Relaxed structures from a DFT study of Ti substituting for Al at the coincidence interface of NiAl(110) with O-terminated α-quartz SiO2(0001)

They can include metastable forms and reference structures, such as a clean host or a free molecule. Learned potentials proposed many of the starting structures, and made any amorphous part.

A slab (Al91Ni92O96Si40Ti, net moment 1.9 μB), relaxed in r2SCAN with the first 54 atoms held:
320
Lattice="8.5906 0 0 0 20.2483 0 0 0 36.5" pbc="T T F"
Si 1.721 12.199 15.049
O 2.204 10.683 15.067
Si 1.805 7.101 15.336
Si 5.924 9.851 15.316
Si 1.688 17.089 15.341
Si 6.051 14.707 15.378
Si 6.151 19.43 15.353
Si 1.35 2.234 15.541
Si 5.831 4.633 15.468
O 5.475 0.411 16.125
O 1.165 8.38 16.137
O 6.087 8.532 16.229
O 5.422 11.062 16.289
O 6.557 13.489 16.318
O 2.344 15.921 16.283
O 1.01 3.581 16.354
O 2.326 6.003 16.386
O 5.229 15.69 16.383
O 0.728 17.831 16.438
O 6.41 18.176 16.367
O 6.87 3.853 16.504
Al 2.36 9.73 16.47
O 1.416 0.973 16.603
O 4.889 5.296 16.65
O 1.46 12.817 16.575
Al 8.49 4.444 17.481
Al 3.287 5 17.531
Al 5.874 12.322 17.498
Al 5.809 16.915 17.548
Al 3.006 16.685 17.829
Al 0.069 16.781 17.811
Al 0.117 0.612 17.944
Al 2.833 0.674 17.907
Al 5.644 0.659 17.853
Al 0.334 8.46 17.875
Al 0.188 12.48 17.932
Al 2.891 12.56 17.924
Ni 1.487 14.754 17.912
Al 5.774 8.43 17.958
Ni 4.417 14.513 18.017
Ni 7.367 14.653 18.017
Al 5.869 4.613 18.116
Ni 4.17 10.477 18.078
Ni 1.561 18.764 18.133
Ni 7.201 18.951 18.122
Ni 7.101 2.482 18.219
Ni 1.925 3.15 18.195
Ni 1.363 6.28 18.234
Ni 4.206 18.799 18.171
Ni 4.3 2.659 18.31
Ni 7.466 6.517 18.319
Ni 7.521 10.481 18.267
Ni 2.962 8.428 18.371
Ni 1.549 10.507 18.466
O 3.622 18.617 6.502
O 4.513 12.82 6.593
O 8.094 16.004 6.606
O 0.291 10.147 6.721
O 0.004 0.395 6.842
O 4.615 2.852 6.847
O 8.556 5.291 6.849
O 4.353 7.266 6.872
O 5.251 11.877 7.675
O 0.922 4.362 7.765
O 5.015 16.923 7.789
O 0.91 19.726 7.813
O 5.274 1.828 7.909
O 0.966 9.303 7.919
Si 3.851 18.122 8.015
O 5.22 6.629 8.074
Si 4.05 12.87 8.142
Si 7.528 16.322 8.05
Si 8.336 10.336 8.233
O 6.294 17.475 8.172
Si 8.287 0.369 8.429
Si 4.068 2.818 8.367
Si 8.296 5.2 8.44
Si 3.972 7.627 8.403
O 2.629 12.287 8.579
O 6.917 9.77 8.679
O 6.963 14.954 8.744
O 2.581 17.402 8.697
O 2.621 2.278 8.757
O 7.057 4.422 9.073
O 2.668 7.041 9.104
O 4.365 9.042 9.065
O 0.116 11.643 9.104
O 4.424 14.099 9.107
O 8.555 17.044 9.09
O 4.405 19.228 9.069
O 7.018 19.918 9.061
O 0.129 1.601 9.385
O 4.448 3.979 9.425
O 0.093 6.422 9.421
Si 5.734 9.574 9.749
Si 1.529 12.128 9.747
Si 5.808 14.618 9.796
Si 1.385 17.335 9.763
Si 5.695 19.638 9.93
Si 1.565 2.074 9.953
Si 5.846 4.386 10.131
Si 1.427 6.998 10.13
O 5.403 10.954 10.512
O 1.347 13.518 10.524
O 1.29 18.725 10.61
O 5.351 0.792 10.682
O 1.102 8.476 10.688
O 5.47 15.913 10.69
O 1.328 3.461 10.762
O 5.669 5.838 10.816
O 6.232 8.461 10.815
O 2.006 10.987 10.79
O 6.307 13.433 10.782
O 1.714 16.149 10.815
O 2.147 0.959 10.964
O 5.998 18.516 11.059
O 6.157 3.275 11.269
O 1.824 5.999 11.356
Si 1.655 9.666 11.635
Si 5.829 12.111 11.556
Si 1.589 14.736 11.551
Si 6.062 7.13 11.69
Si 5.787 17.074 11.747
Si 1.778 19.813 11.689
Si 5.725 1.824 11.849
Si 1.516 4.524 11.953
O 3.015 9.156 12.329
O 2.978 14.536 12.371
O 7.461 6.893 12.469
O 7.065 11.63 12.46
O 4.532 12.421 12.477
O 0.286 14.747 12.534
O 3.071 19.316 12.513
O 7.15 16.767 12.577
O 4.382 2.006 12.743
O 0.518 10.003 12.729
O 4.487 17.105 12.731
O 0.581 20.115 12.73
O 6.929 1.279 12.766
O 0.125 4.593 12.814
O 4.872 7.338 12.764
O 2.749 4.112 12.925
Si 3.886 13.626 13.338
Si 3.948 8.472 13.431
Si 8.174 15.881 13.443
Si 8.122 11.023 13.493
Si 3.876 18.368 13.533
Si 8.122 0.66 13.641
Si 8.047 5.869 13.561
Si 3.683 3.058 13.72
O 0.822 16.733 14.042
O 4.851 9.607 14.132
O 5.102 14.361 14.113
O 5.176 19.107 14.118
O 0.359 12.251 14.18
O 0.231 1.899 14.434
O 0.664 6.548 14.374
O 4.873 3.827 14.5
O 2.901 13.115 14.5
O 6.825 5.526 14.576
O 3.068 7.731 14.569
O 7.355 10.218 14.66
O 7.588 19.859 14.745
O 2.796 2.309 14.84
O 7.402 15.331 14.755
O 2.925 17.975 14.787
Ni 7.175 16.69 19.715
Ni 4.481 12.613 19.766
Ni 7.214 12.616 19.829
Ni 1.526 16.652 19.847
Ni 4.455 16.679 19.777
Ni 7.221 0.532 19.927
Al 0.12 14.621 19.901
Al 2.966 14.636 19.871
Al 5.851 14.645 19.899
Ni 1.516 0.436 19.989
Ni 4.361 0.492 19.995
Al 0.157 2.54 19.961
Ni 7.338 4.528 20.025
Ni 4.3 4.555 20.018
Al 5.812 6.528 20.039
Al 2.989 6.611 20.006
Ni 7.274 8.546 19.995
Al 5.837 10.588 19.98
Ni 1.553 12.594 20.02
Al 0.061 18.698 19.989
Al 5.801 18.742 19.996
Al 5.796 2.544 20.13
Ni 1.557 4.577 20.139
Ni 4.52 8.578 20.125
Al 2.921 18.69 20.061
Al 2.914 2.479 20.177
Al 0.156 6.568 20.218
Ni 1.477 8.591 20.243
Al 0.077 10.595 20.238
Al 3.061 10.556 20.166
Ni 1.547 14.632 21.884
Ni 7.242 14.641 21.919
Ni 4.417 14.656 21.894
Al 0.066 16.652 21.894
Al 2.98 16.655 21.901
Al 5.834 16.673 21.909
Al 0.075 0.474 22.005
Al 5.825 0.474 22.025
Ni 7.282 2.5 22.029
Al 0.08 12.638 22.014
Al 3.021 12.631 21.991
Al 5.82 12.634 21.952
Ni 1.486 18.677 22.02
Ni 4.407 18.68 22.011
Ni 7.246 18.695 22.023
Al 2.947 0.459 22.051
Ni 1.482 2.496 22.084
Ni 4.391 2.497 22.093
Al 0.104 4.527 22.116
Al 2.965 4.53 22.122
Al 5.828 4.52 22.07
Ni 4.408 6.542 22.051
Ni 7.231 6.52 22.096
Ni 1.588 6.555 22.139
Al 2.997 8.569 22.128
Al 5.867 8.561 22.102
Ni 1.572 10.609 22.133
Ni 4.457 10.593 22.105
Ni 7.204 10.624 22.11
Al 0.077 8.571 22.154
Al 0.104 14.636 23.95
Al 2.973 14.646 23.942
Ni 1.534 16.649 23.89
Ni 1.504 0.495 24.043
Ni 1.566 12.612 24.025
Ni 7.215 12.627 24.043
Al 5.821 14.657 23.955
Ni 4.404 16.686 23.977
Ni 7.238 16.662 23.983
Al 0.099 18.692 24.034
Al 2.936 18.698 24.016
Al 5.827 18.691 24.049
Ni 4.407 0.47 24.057
Ni 7.252 0.469 24.055
Al 0.084 2.518 24.103
Al 2.952 2.502 24.09
Al 5.84 2.487 24.099
Ni 4.416 4.501 24.13
Al 2.998 6.546 24.145
Al 5.819 6.542 24.136
Al 0.101 6.55 24.127
Ni 4.42 8.566 24.123
Ni 7.265 8.572 24.147
Al 0.096 10.603 24.095
Al 2.989 10.598 24.1
Al 5.837 10.604 24.122
Ni 4.422 12.623 24.083
Ni 1.532 4.545 24.152
Ni 7.247 4.534 24.155
Ni 1.536 8.577 24.159
Ni 7.271 14.667 25.948
Al 0.179 16.654 25.919
Al 2.942 0.476 26.044
Al 0.097 12.63 25.989
Ni 1.562 14.617 25.974
Ni 4.362 14.689 25.951
Al 2.906 16.683 25.955
Ni 4.311 18.694 26.011
Al 5.829 0.401 26.114
Al 0.108 0.5 26.06
Ni 1.546 2.522 26.097
Ni 4.393 2.473 26.115
Ni 7.241 2.507 26.114
Al 2.98 4.527 26.145
Ni 1.566 6.566 26.128
Ni 7.243 6.558 26.132
Al 2.991 8.588 26.131
Al 5.821 8.587 26.135
Ni 1.53 10.596 26.099
Ni 4.409 10.608 26.081
Ni 7.266 10.614 26.104
Al 3.003 12.613 26.1
Al 5.79 16.68 26.088
Ni 1.491 18.727 26.128
Ni 7.346 18.671 26.072
Al 5.814 4.529 26.178
Al 0.104 4.55 26.181
Ni 4.4 6.562 26.198
Al 0.103 8.552 26.182
Al 5.779 12.7 26.197
Ni 7.46 16.627 27.836
Ni 1.494 12.632 27.921
Ni 7.346 12.611 27.939
Ni 4.186 16.591 27.941
Ni 5.788 18.549 27.95
Ni 1.558 0.485 27.989
Ni 4.331 0.494 28.03
Ni 7.312 0.536 28.015
Al 0.086 14.574 28.041
Ni 5.85 14.725 27.968
Ni 1.49 16.649 28.013
Ni 1.572 4.501 28.062
Ni 7.248 4.499 28.148
Ni 0.115 6.484 28.103
Ni 1.578 8.642 28.085
Ni 4.388 8.67 28.068
Ni 7.238 8.661 28.087
Al 3.018 14.546 28.072
Al 0.127 2.5 28.224
Al 2.97 2.519 28.242
Al 5.806 2.478 28.166
Ni 4.367 4.594 28.166
Al 5.905 6.658 28.223
Al 0.117 10.655 28.211
Al 2.963 10.68 28.161
Al 5.842 10.655 28.151
Al 3.014 18.685 28.185
Ti 0.056 18.759 28.24
Al 2.882 6.595 28.271
Al 5.886 16.748 29.544
Al 5.883 20.02 29.665
Al 0.104 8.011 29.787
Al 5.828 4.56 29.999
Al 0.021 16.57 29.961

A slab (Al91Ni92O96Si40Ti, net moment 2.2 μB), relaxed in r2SCAN with the first 54 atoms held:
320
Lattice="8.5906 0 0 0 20.2483 0 0 0 36.5" pbc="T T F"
Si 1.721 12.199 15.049
O 2.204 10.683 15.067
Si 1.805 7.101 15.336
Si 5.924 9.851 15.316
Si 1.688 17.089 15.341
Si 6.051 14.707 15.378
Si 6.151 19.43 15.353
Si 1.35 2.234 15.541
Si 5.831 4.633 15.468
O 5.475 0.411 16.125
O 1.165 8.38 16.137
O 6.087 8.532 16.229
O 5.422 11.062 16.289
O 6.557 13.489 16.318
O 2.344 15.921 16.283
O 1.01 3.581 16.354
O 2.326 6.003 16.386
O 5.229 15.69 16.383
O 0.728 17.831 16.438
O 6.41 18.176 16.367
O 6.87 3.853 16.504
Al 2.36 9.73 16.47
O 1.416 0.973 16.603
O 4.889 5.296 16.65
O 1.46 12.817 16.575
Al 8.49 4.444 17.481
Al 3.287 5 17.531
Al 5.874 12.322 17.498
Al 5.809 16.915 17.548
Al 3.006 16.685 17.829
Al 0.069 16.781 17.811
Al 0.117 0.612 17.944
Al 2.833 0.674 17.907
Al 5.644 0.659 17.853
Al 0.334 8.46 17.875
Al 0.188 12.48 17.932
Al 2.891 12.56 17.924
Ni 1.487 14.754 17.912
Al 5.774 8.43 17.958
Ni 4.417 14.513 18.017
Ni 7.367 14.653 18.017
Al 5.869 4.613 18.116
Ni 4.17 10.477 18.078
Ni 1.561 18.764 18.133
Ni 7.201 18.951 18.122
Ni 7.101 2.482 18.219
Ni 1.925 3.15 18.195
Ni 1.363 6.28 18.234
Ni 4.206 18.799 18.171
Ni 4.3 2.659 18.31
Ni 7.466 6.517 18.319
Ni 7.521 10.481 18.267
Ni 2.962 8.428 18.371
Ni 1.549 10.507 18.466
O 3.62 18.617 6.502
O 4.513 12.819 6.593
O 8.094 16.005 6.606
O 0.29 10.149 6.721
O 0.008 0.393 6.843
O 4.613 2.854 6.846
O 8.557 5.292 6.85
O 4.348 7.269 6.87
O 5.25 11.877 7.676
O 0.922 4.362 7.765
O 5.014 16.924 7.787
O 0.911 19.724 7.816
O 5.272 1.83 7.907
O 0.965 9.304 7.919
Si 7.527 16.323 8.05
Si 3.85 18.122 8.015
O 5.217 6.63 8.069
Si 4.049 12.87 8.143
Si 8.335 10.337 8.232
O 6.293 17.475 8.17
Si 8.287 0.368 8.43
Si 4.066 2.82 8.366
Si 8.296 5.2 8.44
Si 3.971 7.627 8.402
O 2.628 12.287 8.579
O 6.916 9.771 8.677
O 6.962 14.954 8.743
O 2.58 17.402 8.698
O 2.62 2.279 8.757
O 7.056 4.423 9.072
O 2.668 7.04 9.105
O 4.365 9.04 9.066
O 0.115 11.643 9.105
O 4.423 14.099 9.108
O 8.553 17.043 9.09
O 4.404 19.228 9.069
O 7.016 19.919 9.058
O 0.128 1.6 9.385
O 4.447 3.979 9.425
O 0.092 6.423 9.422
Si 5.734 9.573 9.749
Si 1.528 12.128 9.747
Si 5.807 14.618 9.796
Si 1.383 17.335 9.763
Si 5.694 19.638 9.929
Si 1.565 2.074 9.953
Si 5.845 4.386 10.13
Si 1.427 6.998 10.13
O 5.403 10.953 10.513
O 1.347 13.518 10.525
O 1.288 18.725 10.61
O 5.352 0.792 10.682
O 1.101 8.476 10.689
O 5.47 15.913 10.691
O 1.327 3.46 10.763
O 5.669 5.838 10.816
O 6.234 8.461 10.813
O 2.006 10.986 10.79
O 6.307 13.432 10.78
O 1.713 16.149 10.815
O 2.147 0.959 10.963
O 5.999 18.515 11.058
O 6.157 3.274 11.268
O 1.823 5.998 11.356
Si 1.655 9.666 11.636
Si 5.829 12.111 11.556
Si 1.589 14.736 11.551
Si 6.063 7.13 11.69
Si 5.787 17.074 11.747
Si 1.777 19.813 11.689
Si 5.725 1.824 11.849
Si 1.515 4.524 11.953
O 3.014 9.156 12.33
O 2.978 14.537 12.372
O 7.461 6.893 12.469
O 7.064 11.63 12.46
O 4.531 12.421 12.476
O 0.285 14.746 12.534
O 3.07 19.315 12.513
O 7.15 16.768 12.577
O 4.381 2.006 12.743
O 0.518 10.003 12.729
O 4.487 17.105 12.73
O 0.58 20.116 12.729
O 6.929 1.28 12.767
O 0.125 4.592 12.815
O 4.872 7.339 12.763
O 2.749 4.112 12.926
Si 3.886 13.626 13.338
Si 3.948 8.472 13.431
Si 8.174 15.881 13.443
Si 8.122 11.023 13.493
Si 3.876 18.369 13.533
Si 8.121 0.66 13.641
Si 8.047 5.869 13.562
Si 3.683 3.058 13.72
O 0.822 16.733 14.042
O 4.851 9.607 14.132
O 5.102 14.36 14.113
O 5.176 19.107 14.118
O 0.359 12.251 14.18
O 0.23 1.899 14.435
O 0.664 6.548 14.374
O 4.873 3.827 14.5
O 2.901 13.115 14.5
O 6.825 5.527 14.576
O 3.068 7.731 14.569
O 7.355 10.218 14.66
O 7.588 19.859 14.744
O 2.796 2.309 14.84
O 7.402 15.331 14.755
O 2.925 17.975 14.787
Ni 7.177 16.689 19.721
Ni 4.481 12.612 19.77
Ni 7.212 12.614 19.823
Ni 1.525 16.648 19.845
Ni 4.454 16.678 19.777
Ni 7.222 0.532 19.925
Al 0.12 14.619 19.902
Al 2.965 14.635 19.872
Al 5.85 14.644 19.899
Ni 1.516 0.438 19.989
Ni 4.36 0.493 19.994
Al 0.157 2.541 19.959
Ni 7.336 4.529 20.027
Ni 4.302 4.556 20.019
Al 5.813 6.528 20.044
Al 2.99 6.611 20.009
Ni 7.272 8.546 19.998
Al 5.837 10.586 19.979
Ni 1.552 12.589 20.02
Al 0.063 18.697 19.987
Al 5.801 18.741 19.991
Al 5.795 2.544 20.129
Ni 1.557 4.577 20.14
Ni 4.519 8.577 20.127
Al 2.919 18.688 20.058
Al 2.914 2.48 20.176
Al 0.155 6.568 20.221
Ni 1.478 8.591 20.246
Al 0.075 10.593 20.236
Al 3.061 10.554 20.166
Ni 1.546 14.631 21.886
Ni 7.241 14.645 21.917
Ni 4.416 14.652 21.896
Al 0.069 16.653 21.898
Al 2.978 16.653 21.902
Al 5.832 16.671 21.91
Al 0.075 0.471 22.001
Al 2.945 0.458 22.049
Al 5.825 0.473 22.018
Ni 7.282 2.497 22.027
Al 0.077 12.637 22.009
Al 3.019 12.63 21.992
Al 5.822 12.634 21.951
Ni 1.488 18.68 22.018
Ni 4.404 18.681 21.998
Ni 7.245 18.689 22.011
Ni 1.483 2.492 22.082
Ni 4.389 2.494 22.091
Al 0.103 4.527 22.117
Al 2.965 4.528 22.123
Al 5.828 4.519 22.073
Ni 4.408 6.537 22.059
Ni 7.231 6.522 22.106
Ni 1.588 6.557 22.145
Al 2.999 8.568 22.131
Al 5.865 8.558 22.106
Ni 1.57 10.608 22.13
Ni 4.457 10.596 22.104
Ni 7.202 10.617 22.107
Al 0.075 8.568 22.157
Al 0.102 14.64 23.945
Al 2.97 14.643 23.942
Ni 1.537 16.659 23.904
Ni 1.505 0.489 24.046
Ni 4.409 0.473 24.048
Ni 7.25 0.472 24.046
Ni 1.559 12.607 24.021
Ni 7.218 12.624 24.036
Al 5.82 14.655 23.958
Ni 4.403 16.683 23.974
Ni 7.234 16.667 23.998
Al 0.093 18.692 24.022
Al 2.947 18.697 24.006
Al 5.822 18.69 24.029
Al 0.084 2.511 24.096
Al 2.953 2.497 24.094
Al 5.842 2.49 24.097
Ni 1.533 4.536 24.146
Ni 4.414 4.495 24.129
Al 0.104 6.548 24.139
Ni 4.418 8.568 24.124
Al 0.094 10.599 24.092
Al 2.987 10.598 24.102
Al 5.837 10.602 24.119
Ni 4.422 12.62 24.084
Ni 7.249 4.535 24.158
Al 2.998 6.541 24.158
Al 5.811 6.537 24.155
Ni 1.538 8.578 24.156
Ni 7.26 8.565 24.157
Ni 4.351 14.682 25.95
Ni 7.285 14.672 25.946
Al 0.177 16.657 25.926
Al 2.953 0.477 26.043
Al 0.088 12.63 25.987
Ni 1.546 14.618 25.968
Al 2.912 16.671 25.96
Ni 4.334 18.689 26.005
Ni 7.292 18.654 26.026
Al 5.831 0.407 26.093
Al 0.099 0.468 26.052
Ni 1.518 2.485 26.093
Ni 4.413 2.472 26.112
Ni 7.261 2.494 26.117
Ni 7.243 6.559 26.144
Al 2.992 8.599 26.134
Al 5.81 8.574 26.148
Ni 1.517 10.605 26.095
Ni 4.42 10.619 26.079
Ni 7.259 10.604 26.101
Al 2.996 12.618 26.1
Al 5.784 16.66 26.09
Ni 1.537 18.712 26.056
Al 0.107 4.55 26.172
Al 2.972 4.497 26.152
Al 5.821 4.53 26.188
Ni 1.611 6.557 26.183
Al 0.108 8.543 26.187
Al 5.78 12.708 26.193
Ni 4.341 6.551 26.265
Ni 1.482 12.644 27.916
Ni 7.341 12.628 27.934
Ni 4.182 16.584 27.947
Ni 7.458 16.654 27.854
Ni 1.562 0.449 27.977
Ni 4.355 0.462 28.013
Ni 7.281 0.47 28.011
Ni 5.866 14.755 27.951
Ni 1.492 16.677 28.032
Ni 5.786 18.526 27.963
Ni 1.54 4.448 28.069
Ni 0.131 6.455 28.114
Ni 7.25 8.647 28.098
Ni 1.59 8.687 28.08
Ni 4.367 8.676 28.083
Al 0.078 14.594 28.056
Al 2.988 14.568 28.075
Al 0.072 18.759 28.097
Al 0.109 2.434 28.226
Al 5.83 2.445 28.169
Al 2.968 2.471 28.228
Ni 4.356 4.537 28.157
Ni 7.287 4.472 28.161
Al 5.883 6.646 28.233
Al 0.098 10.676 28.218
Al 2.969 10.704 28.156
Al 5.85 10.657 28.152
Al 3.026 18.675 28.163
Ti 2.832 6.558 28.351
Al 5.863 16.72 29.572
Al 5.839 19.975 29.701
Al 0.168 7.994 29.768
Al 5.806 4.562 29.982
Al 8.586 16.676 29.952

A slab (Al91Ni92O96Si40Ti, net moment 2 μB), relaxed in r2SCAN with the first 54 atoms held:
320
Lattice="8.5906 0 0 0 20.2483 0 0 0 36.5" pbc="T T F"
Si 1.721 12.199 15.049
O 2.204 10.683 15.067
Si 1.805 7.101 15.336
Si 5.924 9.851 15.316
Si 1.688 17.089 15.341
Si 6.051 14.707 15.378
Si 6.151 19.43 15.353
Si 1.35 2.234 15.541
Si 5.831 4.633 15.468
O 5.475 0.411 16.125
O 1.165 8.38 16.137
O 6.087 8.532 16.229
O 5.422 11.062 16.289
O 6.557 13.489 16.318
O 2.344 15.921 16.283
O 1.01 3.581 16.354
O 2.326 6.003 16.386
O 5.229 15.69 16.383
O 0.728 17.831 16.438
O 6.41 18.176 16.367
O 6.87 3.853 16.504
Al 2.36 9.73 16.47
O 1.416 0.973 16.603
O 4.889 5.296 16.65
O 1.46 12.817 16.575
Al 8.49 4.444 17.481
Al 3.287 5 17.531
Al 5.874 12.322 17.498
Al 5.809 16.915 17.548
Al 3.006 16.685 17.829
Al 0.069 16.781 17.811
Al 0.117 0.612 17.944
Al 2.833 0.674 17.907
Al 5.644 0.659 17.853
Al 0.334 8.46 17.875
Al 0.188 12.48 17.932
Al 2.891 12.56 17.924
Ni 1.487 14.754 17.912
Al 5.774 8.43 17.958
Ni 4.417 14.513 18.017
Ni 7.367 14.653 18.017
Al 5.869 4.613 18.116
Ni 4.17 10.477 18.078
Ni 1.561 18.764 18.133
Ni 7.201 18.951 18.122
Ni 7.101 2.482 18.219
Ni 1.925 3.15 18.195
Ni 1.363 6.28 18.234
Ni 4.206 18.799 18.171
Ni 4.3 2.659 18.31
Ni 7.466 6.517 18.319
Ni 7.521 10.481 18.267
Ni 2.962 8.428 18.371
Ni 1.549 10.507 18.466
O 3.622 18.616 6.502
O 4.513 12.818 6.593
O 8.093 16.004 6.606
O 0.289 10.15 6.72
O 0.006 0.394 6.843
O 4.615 2.852 6.846
O 8.555 5.294 6.85
O 4.35 7.268 6.871
O 5.25 11.876 7.677
O 0.921 4.364 7.764
O 5.014 16.923 7.789
O 0.911 19.725 7.815
O 5.274 1.829 7.909
O 0.964 9.304 7.917
Si 3.85 18.122 8.016
O 5.219 6.63 8.071
Si 4.049 12.87 8.143
Si 7.527 16.322 8.05
Si 8.335 10.337 8.232
O 6.293 17.475 8.172
Si 8.287 0.369 8.43
Si 4.067 2.819 8.366
Si 8.296 5.201 8.44
Si 3.972 7.626 8.402
O 2.627 12.288 8.578
O 6.916 9.771 8.677
O 6.963 14.954 8.744
O 2.581 17.403 8.698
O 2.621 2.279 8.757
O 7.057 4.423 9.072
O 2.669 7.039 9.105
O 4.365 9.04 9.066
O 0.115 11.643 9.105
O 4.423 14.1 9.107
O 8.554 17.044 9.089
O 4.405 19.229 9.069
O 7.018 19.918 9.061
O 0.129 1.6 9.385
O 4.447 3.979 9.424
O 0.093 6.423 9.422
Si 5.734 9.573 9.749
Si 1.528 12.128 9.747
Si 5.807 14.618 9.796
Si 1.384 17.335 9.763
Si 5.695 19.638 9.93
Si 1.565 2.074 9.953
Si 5.846 4.386 10.131
Si 1.427 6.998 10.13
O 5.403 10.953 10.512
O 1.347 13.518 10.525
O 1.288 18.725 10.61
O 5.352 0.792 10.682
O 1.103 8.477 10.688
O 5.469 15.913 10.69
O 1.328 3.461 10.762
O 5.668 5.838 10.816
O 6.234 8.461 10.814
O 2.007 10.987 10.79
O 6.306 13.432 10.781
O 1.713 16.149 10.815
O 2.147 0.959 10.963
O 5.998 18.515 11.059
O 6.157 3.275 11.268
O 1.823 5.999 11.357
Si 1.655 9.667 11.635
Si 5.829 12.111 11.556
Si 1.589 14.736 11.551
Si 6.063 7.13 11.69
Si 5.787 17.074 11.747
Si 1.778 19.814 11.689
Si 5.725 1.824 11.849
Si 1.516 4.524 11.953
O 3.014 9.157 12.33
O 2.978 14.537 12.371
O 7.461 6.892 12.469
O 7.064 11.631 12.46
O 4.531 12.421 12.476
O 0.285 14.746 12.535
O 3.07 19.315 12.513
O 7.15 16.767 12.577
O 4.381 2.006 12.743
O 0.518 10.004 12.728
O 4.487 17.105 12.731
O 0.58 20.116 12.729
O 6.929 1.28 12.767
O 0.125 4.592 12.815
O 4.872 7.339 12.763
O 2.749 4.113 12.926
Si 3.886 13.626 13.338
Si 3.948 8.473 13.431
Si 8.174 15.881 13.443
Si 8.122 11.023 13.493
Si 3.876 18.369 13.533
Si 8.121 0.66 13.641
Si 8.047 5.869 13.561
Si 3.683 3.058 13.72
O 0.822 16.734 14.042
O 4.851 9.607 14.132
O 5.102 14.36 14.113
O 5.176 19.108 14.118
O 0.358 12.251 14.18
O 0.23 1.899 14.435
O 0.664 6.548 14.374
O 4.873 3.826 14.5
O 2.901 13.115 14.5
O 6.825 5.526 14.576
O 3.068 7.731 14.569
O 7.354 10.218 14.66
O 7.587 19.859 14.744
O 2.796 2.309 14.84
O 7.402 15.331 14.755
O 2.925 17.975 14.787
Ni 7.177 16.69 19.72
Ni 4.481 12.615 19.767
Ni 7.212 12.614 19.826
Ni 1.524 16.648 19.848
Ni 4.455 16.678 19.777
Ni 7.221 0.533 19.926
Al 0.118 14.62 19.906
Al 2.966 14.635 19.875
Al 5.851 14.645 19.906
Ni 1.517 0.434 19.989
Ni 4.36 0.491 19.993
Al 0.158 2.539 19.962
Ni 7.338 4.527 20.025
Ni 4.301 4.555 20.02
Al 5.811 6.527 20.039
Al 2.989 6.611 20.007
Ni 7.273 8.546 19.995
Al 5.836 10.588 19.978
Ni 1.552 12.592 20.018
Al 0.062 18.697 19.987
Al 5.801 18.741 19.991
Al 5.795 2.544 20.131
Ni 1.558 4.576 20.142
Ni 4.519 8.579 20.126
Al 2.92 18.687 20.057
Al 2.914 2.478 20.177
Al 0.156 6.567 20.218
Ni 1.476 8.592 20.242
Al 0.076 10.595 20.236
Al 3.061 10.556 20.165
Ni 1.545 14.632 21.892
Ni 7.241 14.642 21.934
Ni 4.416 14.652 21.905
Al 0.068 16.652 21.901
Al 2.979 16.653 21.904
Al 5.835 16.67 21.913
Al 0.077 0.472 22.001
Al 2.947 0.458 22.049
Al 5.824 0.473 22.019
Ni 7.282 2.495 22.03
Al 0.077 12.638 22.013
Al 3.018 12.628 21.991
Al 5.821 12.633 21.952
Ni 1.489 18.682 22.013
Ni 4.406 18.679 21.998
Ni 7.245 18.692 22.013
Ni 1.483 2.494 22.087
Ni 4.39 2.496 22.096
Al 0.104 4.525 22.117
Al 2.964 4.529 22.125
Al 5.828 4.518 22.073
Ni 4.408 6.541 22.054
Ni 7.231 6.519 22.094
Ni 1.586 6.558 22.14
Al 2.997 8.567 22.127
Al 5.867 8.558 22.099
Ni 1.569 10.602 22.127
Ni 4.457 10.589 22.101
Ni 7.202 10.62 22.106
Al 0.074 8.568 22.152
Ni 1.541 16.667 23.9
Ni 1.507 0.491 24.042
Ni 7.249 0.465 24.046
Ni 1.562 12.604 24.014
Ni 7.212 12.63 24.045
Al 0.116 14.639 23.963
Al 2.964 14.642 23.956
Al 5.815 14.654 23.972
Ni 4.401 16.678 23.973
Ni 7.239 16.662 24
Al 0.095 18.691 24.021
Al 2.952 18.7 24.01
Al 5.821 18.687 24.032
Ni 4.41 0.474 24.051
Al 0.085 2.511 24.102
Al 2.952 2.5 24.095
Al 5.842 2.489 24.101
Ni 4.415 4.501 24.136
Al 0.098 6.546 24.129
Al 2.996 6.542 24.145
Al 5.822 6.535 24.137
Ni 4.424 8.559 24.117
Ni 7.261 8.573 24.148
Al 0.092 10.601 24.09
Al 2.985 10.59 24.099
Al 5.836 10.604 24.119
Ni 4.42 12.612 24.073
Ni 1.528 4.541 24.155
Ni 7.252 4.529 24.16
Ni 1.531 8.569 24.155
Ni 7.284 14.669 25.95
Al 0.19 16.645 25.925
Al 0.102 0.478 26.049
Al 2.946 0.477 26.043
Al 0.093 12.636 25.986
Ni 4.311 14.675 26
Al 2.917 16.68 25.96
Ni 4.347 18.703 26.017
Ni 7.292 18.654 26.026
Al 5.838 0.413 26.104
Ni 1.531 2.505 26.103
Ni 4.399 2.474 26.116
Ni 7.258 2.497 26.118
Al 2.975 4.514 26.148
Ni 1.57 6.561 26.126
Ni 7.236 6.551 26.136
Al 2.992 8.587 26.126
Al 5.819 8.581 26.136
Ni 1.507 10.576 26.088
Ni 4.42 10.602 26.076
Ni 7.26 10.619 26.107
Al 2.989 12.592 26.088
Ni 1.608 14.605 26.055
Al 5.783 16.656 26.087
Ni 1.527 18.713 26.054
Al 0.106 4.55 26.187
Al 5.817 4.519 26.182
Ni 4.397 6.55 26.196
Al 0.095 8.54 26.182
Al 5.761 12.713 26.219
Ni 7.464 16.667 27.837
Ni 1.474 12.621 27.916
Ni 7.342 12.62 27.949
Ni 4.186 16.635 27.95
Ni 1.549 0.47 27.979
Ni 4.344 0.473 28.013
Ni 7.312 0.507 28.017
Ni 5.859 14.746 27.951
Ni 1.534 16.649 28.035
Ni 5.813 18.547 27.991
Ni 1.573 4.486 28.069
Ni 0.117 6.476 28.101
Ni 1.578 8.639 28.075
Ni 4.381 8.668 28.064
Ni 7.23 8.653 28.089
Al 0.088 14.593 28.06
Al 0.07 18.766 28.104
Al 0.122 2.487 28.222
Al 2.966 2.489 28.233
Al 5.819 2.457 28.16
Ni 7.248 4.491 28.155
Ni 4.363 4.572 28.167
Al 5.895 6.649 28.225
Al 0.105 10.644 28.217
Al 2.958 10.691 28.161
Al 5.833 10.657 28.161
Ti 3.074 14.567 28.165
Al 2.999 18.701 28.165
Al 2.88 6.586 28.269
Al 5.886 16.656 29.565
Al 5.847 20.039 29.693
Al 0.108 8.009 29.78
Al 0.02 16.635 29.936
Al 5.823 4.542 29.999
